Relaxed surfaces of Pb2F7B (Cm)

Miller indices refer to the conventional cell with roughly a = 6.8 Å, b = 5.6 Å, c = 7.9 Å, beta = 100.7°. A slab's termination, or an adsorbate's site, needn't be the most stable one. Unless it was free, the lattice is the bulk crystal's, which may come from another functional.

A (010) slab (4 B, 28 F and 8 Pb atoms), relaxed in r2SCAN+rVV10 with the first 16 atoms held:
40
Lattice="6.8754 0 0 1.3622 7.7455 0 0 0 26.0223" pbc="T T F"
F 4.544 1.134 11.569
Pb 6.754 1.444 11.569
B 2.513 3.953 11.569
F 3.771 4.526 11.569
F 1.546 4.95 11.569
Pb 5.675 6.489 11.569
F 2.343 3.148 12.709
F 4.124 7.387 13.045
F 7.561 7.387 12.978
F 5.781 3.148 13.314
F 1.106 1.134 14.453
Pb 3.317 1.444 14.453
B 5.951 3.953 14.453
F 7.209 4.526 14.453
F 4.984 4.95 14.453
Pb 2.237 6.489 14.453
F 6.365 7.737 7.721
F 7.213 3.629 7.822
F 4.916 3.789 7.787
F 1.341 0.595 7.93
Pb 1.319 6.58 8.165
B 6.061 3.798 8.56
Pb 3.372 1.343 8.726
F 6.168 5.032 9.263
F 5.934 2.746 9.529
F 4.212 7.353 10.009
F 7.68 7.404 10.151
F 2.329 3.132 10.427
F 5.767 3.132 15.595
F 4.242 7.404 15.871
F 7.65 7.353 16.013
F 2.496 2.746 16.493
F 2.73 5.032 16.759
Pb 6.809 1.343 17.296
B 2.623 3.798 17.462
Pb 4.757 6.58 17.858
F 4.779 0.595 18.092
F 3.776 3.629 18.201
F 1.478 3.789 18.235
F 2.928 7.737 18.302

A (010) slab (6 B, 42 F and 12 Pb atoms), relaxed in r2SCAN+rVV10 with the first 22 atoms held:
60
Lattice="6.8754 0 0 1.3622 7.7455 0 0 0 31.7898" pbc="T T F"
F 4.124 7.387 13.045
F 7.561 7.387 12.978
F 5.781 3.148 13.314
F 1.106 1.134 14.453
Pb 3.317 1.444 14.453
B 5.951 3.953 14.453
F 7.209 4.526 14.453
F 4.984 4.95 14.453
Pb 2.237 6.489 14.453
F 5.781 3.148 15.592
F 4.124 7.387 15.861
F 7.561 7.387 15.929
F 2.343 3.148 16.197
F 4.544 1.134 17.337
Pb 6.754 1.444 17.337
B 2.513 3.953 17.337
F 3.771 4.526 17.337
F 1.546 4.95 17.337
Pb 5.675 6.489 17.337
F 2.343 3.148 18.476
F 7.561 7.387 18.745
F 4.124 7.387 18.812
F 7.004 3.759 7.676
F 5.148 0.052 7.927
F 4.788 4.007 8.241
Pb 1.501 6.665 8.299
F 1.385 0.754 8.36
B 6.087 3.849 8.69
Pb 3.573 1.342 9.067
F 6.115 2.67 9.511
F 6.456 4.953 9.522
F 4.362 7.128 10.042
F 7.79 7.295 10.331
F 2.088 3.287 10.497
F 4.588 1.128 11.408
F 3.984 4.213 11.389
B 2.632 3.961 11.603
Pb 5.714 6.309 11.65
Pb 6.836 1.426 11.654
F 1.946 5.144 11.847
F 2.466 3.113 12.739
F 5.903 3.113 19.051
F 5.384 5.144 19.943
Pb 3.398 1.426 20.136
Pb 2.276 6.309 20.14
B 6.07 3.961 20.187
F 1.15 1.128 20.382
F 7.422 4.213 20.401
F 5.526 3.287 21.293
F 4.352 7.295 21.459
F 7.799 7.128 21.748
F 2.677 2.67 22.278
F 3.019 4.953 22.268
Pb 7.011 1.342 22.722
B 2.649 3.849 23.1
F 4.822 0.754 23.43
F 1.35 4.007 23.549
Pb 4.939 6.665 23.49
F 1.71 0.052 23.863
F 3.566 3.759 24.113
